Relaxed crystal structures

MoSn3As6 (R-3m), relaxed in r2SCAN+rVV10:
{"group": "R-3m", "cell": {"a": 10.97, "c": 6.595}, "sites": [["Mo", "3a", 0, 0, 0], ["Sn", "9e", 0.5, 0, 0], ["As", "18h", 0.11, 0.89, 0.752]]}

MoSn3As6 (P-1), relaxed in r2SCAN+rVV10:
{"group": "P-1", "cell": {"a": 6.922, "b": 7.987, "c": 32.499, "alpha": 90.62, "beta": 91.99, "gamma": 89.86}, "sites": [["Mo", "2i", 0.1361, 0.747, 0.0208], ["Mo", "2i", 0.6245, 0.7478, 0.0211], ["Mo", "2i", 0.1451, 0.9614, 0.0935], ["Mo", "2i", 0.6357, 0.9633, 0.0937], ["As", "2i", 0.1284, 0.406, 0.0248], ["As", "2i", 0.6273, 0.4084, 0.0258], ["As", "2i", 0.3803, 0.0149, 0.0357], ["As", "2i", 0.8795, 0.0223, 0.0368], ["As", "2i", 0.3905, 0.7064, 0.0827], ["As", "2i", 0.8889, 0.7224, 0.0811], ["As", "2i", 0.1414, 0.2868, 0.1007], ["As", "2i", 0.6412, 0.2858, 0.1018], ["As", "2i", 0.3955, 0.1404, 0.1426], ["As", "2i", 0.9001, 0.1342, 0.1422], ["As", "2i", 0.1621, 0.7872, 0.1647], ["As", "2i", 0.675, 0.811, 0.1666], ["As", "2i", 0.4314, 0.5864, 0.1693], ["As", "2i", 0.9062, 0.5804, 0.1506], ["Sn", "2i", 0.5557, 0.1124, 0.2358], ["Sn", "2i", 0.5361, 0.6126, 0.2489], ["Sn", "2i", 0.0573, 0.367, 0.2327], ["Sn", "2i", 0.0456, 0.8738, 0.2422], ["As", "2i", 0.8913, 0.1354, 0.2819], ["As", "2i", 0.8966, 0.6119, 0.2808], ["As", "2i", 0.3813, 0.3531, 0.2845], ["As", "2i", 0.3884, 0.8798, 0.2843], ["Sn", "2i", 0.2224, 0.1183, 0.3471], ["Sn", "2i", 0.2265, 0.616, 0.3462], ["Sn", "2i", 0.7223, 0.3668, 0.3457], ["Sn", "2i", 0.7317, 0.87, 0.3455], ["As", "2i", 0.5683, 0.1206, 0.3931], ["As", "2i", 0.5692, 0.6224, 0.3926], ["As", "2i", 0.066, 0.3721, 0.3935], ["As", "2i", 0.0686, 0.8684, 0.3937], ["Sn", "2i", 0.9084, 0.1218, 0.4491], ["Sn", "2i", 0.9073, 0.6231, 0.4494], ["Sn", "2i", 0.408, 0.373, 0.4487], ["Sn", "2i", 0.4092, 0.8715, 0.4488], ["As", "2i", 0.25, 0.125, 0.5], ["As", "2i", 0.2499, 0.626, 0.5]]}

MoSn3As6 (C2/m), relaxed in r2SCAN+rVV10:
{"group": "C2/m", "cell": {"a": 13.088, "b": 3.826, "c": 70.734, "beta": 92.55}, "sites": [["Mo", "4i", 0.3782, 0, 0.0377], ["Mo", "4i", 0.1763, 0, 0.0241], ["Mo", "4i", 0.9333, 0, 0.0994], ["Mo", "4i", 0.7326, 0, 0.0855], ["As", "4i", 0.8155, 0, 0.013], ["As", "4i", 0.7389, 0, 0.0488], ["As", "4i", 0.5367, 0, 0.0165], ["As", "4i", 0.0178, 0, 0.0453], ["As", "4i", 0.3694, 0, 0.0749], ["As", "4i", 0.3021, 0, 0.1107], ["As", "4i", 0.0929, 0, 0.0784], ["As", "4i", 0.5751, 0, 0.1067], ["As", "4i", 0.9666, 0, 0.1346], ["Sn", "4i", 0.6126, 0, 0.1456], ["As", "4i", 0.2629, 0, 0.1471], ["Sn", "4i", 0.8835, 0, 0.1712], ["As", "4i", 0.5341, 0, 0.1805], ["Sn", "4i", 0.1526, 0, 0.2001], ["As", "4i", 0.8028, 0, 0.207], ["Sn", "4i", 0.4222, 0, 0.2264], ["As", "4i", 0.0716, 0, 0.2341], ["Sn", "4i", 0.6945, 0, 0.2531], ["As", "4i", 0.3432, 0, 0.2608], ["Sn", "4i", 0.964, 0, 0.2804], ["As", "4i", 0.6131, 0, 0.2874], ["Sn", "4i", 0.2339, 0, 0.3071], ["As", "4i", 0.8828, 0, 0.3145], ["Sn", "4i", 0.5041, 0, 0.3342], ["As", "4i", 0.1529, 0, 0.3413], ["Sn", "4i", 0.7737, 0, 0.3611], ["As", "4i", 0.4225, 0, 0.3682], ["Sn", "4i", 0.0412, 0, 0.3886], ["As", "4i", 0.6916, 0, 0.395], ["Sn", "4i", 0.3085, 0, 0.4161], ["As", "4i", 0.9584, 0, 0.4224], ["Sn", "4i", 0.5849, 0, 0.4435], ["As", "4i", 0.2241, 0, 0.4493], ["As", "4i", 0.8823, 0, 0.4712], ["As", "4i", 0.5051, 0, 0.4777], ["As", "4i", 0.1883, 0, 0.4967]]}

MoSn3As6 (P21), relaxed in r2SCAN+rVV10:
{"group": "P2_1", "cell": {"a": 6.091, "b": 5.53, "c": 51.638, "beta": 90.22}, "sites": [["Mo", "2a", 0.1072, -0.0022, 0.0357], ["Mo", "2a", 0.7537, 0.4993, 0.0241], ["Mo", "2a", 0.9628, -0.005, 0.0948], ["Mo", "2a", 0.6181, 0.5, 0.0838], ["As", "2a", 0.1215, 0.6296, 0.004], ["As", "2a", 0.3759, 0.2961, 0.0119], ["As", "2a", 0.7353, 0.1298, 0.0556], ["As", "2a", 0.9848, 0.626, 0.0639], ["As", "2a", 0.243, 0.2945, 0.0711], ["As", "2a", 0.4827, 0.7954, 0.0481], ["As", "2a", 0.6076, 0.1486, 0.1173], ["As", "2a", 0.845, 0.6396, 0.1232], ["As", "2a", 0.1263, 0.308, 0.125], ["As", "2a", 0.3433, 0.7956, 0.111], ["Sn", "2a", 0.7208, 0.1974, 0.1712], ["Sn", "2a", 0.2724, 0.7301, 0.1658], ["As", "2a", 0.711, 0.6949, 0.1699], ["As", "2a", 0.1763, 0.2207, 0.1723], ["Sn", "2a", 0.7605, 0.7061, 0.2273], ["Sn", "2a", 0.2503, 0.2139, 0.2281], ["As", "2a", 0.691, 0.2045, 0.2251], ["As", "2a", 0.2019, 0.715, 0.225], ["Sn", "2a", 0.7657, 0.21, 0.2816], ["Sn", "2a", 0.2654, 0.7133, 0.2794], ["As", "2a", 0.7081, 0.7057, 0.2799], ["As", "2a", 0.2071, 0.2148, 0.2818], ["As", "2a", 0.7815, 0.7354, 0.338], ["Sn", "2a", 0.2823, 0.2138, 0.336], ["As", "2a", 0.7272, 0.1831, 0.3357], ["As", "2a", 0.1859, 0.7195, 0.3355], ["Sn", "2a", 0.7882, 0.226, 0.3907], ["Sn", "2a", 0.2828, 0.7195, 0.3896], ["As", "2a", 0.7269, 0.7218, 0.3882], ["As", "2a", 0.2278, 0.2196, 0.3905], ["Sn", "2a", 0.786, 0.7217, 0.4448], ["Sn", "2a", 0.2901, 0.2203, 0.4453], ["As", "2a", 0.7314, 0.2221, 0.4445], ["As", "2a", 0.2277, 0.7202, 0.4447], ["Sn", "2a", 0.7835, 0.2204, 0.5003], ["As", "2a", 0.7468, 0.7211, 0.4994]]}

MoSn3As6 (P21), relaxed in r2SCAN+rVV10:
{"group": "P2_1", "cell": {"a": 6.319, "b": 5.552, "c": 51.086, "beta": 92.89}, "sites": [["Mo", "2a", 0.1551, -0.0029, 0.0787], ["Mo", "2a", 0.6617, -0.0055, 0.0784], ["Mo", "2a", 0.1396, 0.4994, 0.0355], ["Mo", "2a", 0.6385, 0.5, 0.0354], ["As", "2a", 0.3921, 0.1304, 0.0419], ["As", "2a", 0.8925, 0.1314, 0.0419], ["As", "2a", 0.4042, 0.6288, 0.073], ["As", "2a", 0.905, 0.6215, 0.0726], ["As", "2a", 0.4159, 0.2814, 0.1025], ["As", "2a", 0.9138, 0.285, 0.1044], ["As", "2a", 0.3797, 0.7976, 0.011], ["As", "2a", 0.8801, 0.7985, 0.011], ["As", "2a", 0.1102, 0.8244, 0.1267], ["As", "2a", 0.7159, 0.8205, 0.1256], ["Sn", "2a", 0.3125, 0.4454, 0.1504], ["Sn", "2a", 0.7647, 1.0606, 0.1724], ["As", "2a", 0.1902, 1.032, 0.1699], ["As", "2a", 0.6967, 0.5332, 0.1719], ["Sn", "2a", 0.2578, 1.0074, 0.2267], ["Sn", "2a", 0.7544, 0.516, 0.2261], ["As", "2a", 0.1817, 0.5104, 0.2241], ["As", "2a", 0.6855, 1.015, 0.2268], ["Sn", "2a", 0.2574, 0.5154, 0.2779], ["Sn", "2a", 0.7644, 1.0085, 0.2812], ["As", "2a", 0.1937, 1.0123, 0.283], ["As", "2a", 0.6872, 0.5111, 0.2806], ["As", "2a", 0.2723, 1.0241, 0.3332], ["Sn", "2a", 0.772, 0.4969, 0.3354], ["As", "2a", 0.2035, 0.4719, 0.3349], ["As", "2a", 0.6676, 1.0077, 0.3354], ["Sn", "2a", 0.2789, 0.4986, 0.3891], ["Sn", "2a", 0.7742, 0.9992, 0.3905], ["As", "2a", 0.2007, 0.9958, 0.3903], ["As", "2a", 0.7055, 0.4998, 0.3908], ["Sn", "2a", 0.2862, 0.9963, 0.4435], ["Sn", "2a", 0.7949, 0.498, 0.4456], ["As", "2a", 0.2195, 0.4964, 0.4449], ["As", "2a", 0.715, 0.9975, 0.4453], ["Sn", "2a", 0.3091, 0.4967, 0.499], ["As", "2a", 0.249, 0.9967, 0.4996]]}

MoSn3As6 (P21), relaxed in r2SCAN+rVV10:
{"group": "P2_1", "cell": {"a": 6.038, "b": 5.434, "c": 58.765, "beta": 89.49}, "sites": [["Mo", "2a", 0.1038, 1.0012, 0.0315], ["Mo", "2a", 0.7505, 0.5017, 0.0216], ["Mo", "2a", 0.9576, 0.998, 0.0834], ["Mo", "2a", 0.6067, 0.4992, 0.075], ["As", "2a", 0.1223, 0.6316, 0.0034], ["As", "2a", 0.3756, 0.2975, 0.0109], ["As", "2a", 0.7288, 0.1304, 0.0493], ["As", "2a", 0.9778, 0.6288, 0.0564], ["As", "2a", 0.2322, 0.2969, 0.0644], ["As", "2a", 0.4774, 0.7953, 0.0421], ["As", "2a", 0.5919, 0.1313, 0.1041], ["As", "2a", 0.8498, 0.6323, 0.1093], ["As", "2a", 0.0465, 0.2455, 0.1205], ["As", "2a", 0.3315, 0.8037, 0.0951], ["Sn", "2a", 0.4084, 0.51, 0.1332], ["Sn", "2a", 0.8114, 0.9207, 0.1482], ["As", "2a", 0.4983, 0.16, 0.1729], ["As", "2a", 0.0564, 0.5878, 0.1725], ["Sn", "2a", 0.779, 0.369, 0.2012], ["Sn", "2a", 0.2809, 0.8626, 0.2007], ["As", "2a", 0.5577, 0.6618, 0.2295], ["As", "2a", -0.0053, 0.0678, 0.2289], ["Sn", "2a", 0.2723, 0.3644, 0.2506], ["As", "2a", 0.551, 0.0718, 0.2722], ["As", "2a", -0.0111, 0.658, 0.272], ["Sn", "2a", 0.7671, 0.3658, 0.3005], ["Sn", "2a", 0.267, 0.8649, 0.3005], ["As", "2a", 0.5451, 0.6584, 0.3288], ["As", "2a", -0.0163, 0.072, 0.3288], ["Sn", "2a", 0.2627, 0.3648, 0.3504], ["As", "2a", 0.5414, 0.0707, 0.3719], ["As", "2a", -0.0197, 0.659, 0.3719], ["Sn", "2a", 0.7584, 0.3649, 0.4001], ["Sn", "2a", 0.2584, 0.8649, 0.4004], ["As", "2a", 0.5373, 0.6564, 0.4286], ["As", "2a", -0.0254, 0.0734, 0.4286], ["Sn", "2a", 0.2542, 0.3648, 0.4503], ["As", "2a", 0.5298, 0.0652, 0.4717], ["As", "2a", -0.0249, 0.6646, 0.4718], ["Sn", "2a", 0.75, 0.3649, 0.499]]}

MoSn3As6 (Cmmm), relaxed in r2SCAN+rVV10:
{"group": "Cmmm", "cell": {"a": 8.207, "b": 8.251, "c": 25.801}, "sites": [["Mo", "8m", 0.25, 0.25, 0.0543], ["Sn", "8n", 0, 0.2482, 0.4401], ["Sn", "8o", 0.2537, 0, 0.2126], ["Sn", "8o", 0.2604, 0, 0.3278], ["As", "4g", 0.1476, 0, 0], ["As", "4i", 0, 0.3525, 0], ["As", "8n", 0, 0.1564, 0.1086], ["As", "8n", 0, 0.2227, 0.2016], ["As", "8n", 0, 0.2473, 0.3357], ["As", "8o", 0.2503, 0, 0.4524], ["As", "8o", 0.3456, 0, 0.1091]]}

MoSn3As6 (P21), no spin, relaxed in r2SCAN+rVV10:
{"group": "P2_1", "cell": {"a": 5.815, "b": 5.817, "c": 51.1, "beta": 86.89}, "sites": [["Mo", "2a", 0.2294, 0, 0.0256], ["Mo", "2a", 0.1875, -0.0055, 0.0815], ["Mo", "2a", 0.6956, 0.492, 0.0792], ["Mo", "2a", 0.6657, 0.4979, 0.1354], ["As", "2a", 0.3941, 0.6736, -0.0052], ["As", "2a", 0.091, 0.3871, 0.0058], ["As", "2a", 0.3491, 0.341, 0.0564], ["As", "2a", 0.0495, 0.6308, 0.0489], ["As", "2a", 0.5459, 0.8419, 0.0547], ["As", "2a", 0.847, 0.1373, 0.052], ["As", "2a", 0.334, 0.6364, 0.107], ["As", "2a", 0.0234, 0.3511, 0.1073], ["As", "2a", 0.5373, 0.1511, 0.1071], ["As", "2a", 0.8216, 0.8387, 0.1065], ["Sn", "2a", 0.9174, 0.2124, 0.1659], ["Sn", "2a", 0.3807, 0.7794, 0.166], ["As", "2a", 0.9197, 0.7518, 0.1666], ["As", "2a", 0.3827, 0.2446, 0.1668], ["Sn", "2a", 0.8714, 0.7403, 0.2209], ["As", "2a", 0.3623, 0.2417, 0.2177], ["As", "2a", 0.9325, 0.2614, 0.2202], ["As", "2a", 0.3903, 0.8098, 0.22], ["Sn", "2a", 0.8529, 0.2462, 0.2771], ["Sn", "2a", 0.3509, 0.7527, 0.2771], ["As", "2a", 0.8579, 0.7537, 0.2773], ["As", "2a", 0.3562, 0.2529, 0.2775], ["Sn", "2a", 0.8294, 0.7513, 0.3327], ["Sn", "2a", 0.3305, 0.2538, 0.3316], ["As", "2a", 0.8295, 0.253, 0.3334], ["As", "2a", 0.33, 0.7525, 0.3334], ["Sn", "2a", 0.8038, 0.2523, 0.3884], ["Sn", "2a", 0.3039, 0.7534, 0.3884], ["As", "2a", 0.8031, 0.7524, 0.3891], ["As", "2a", 0.3022, 0.252, 0.389], ["Sn", "2a", 0.7773, 0.7522, 0.4443], ["Sn", "2a", 0.2768, 0.2524, 0.444], ["As", "2a", 0.7756, 0.2519, 0.4447], ["As", "2a", 0.2764, 0.7518, 0.4447], ["Sn", "2a", 0.7497, 0.2519, 0.5], ["As", "2a", 0.7502, 0.752, 0.4999]]}
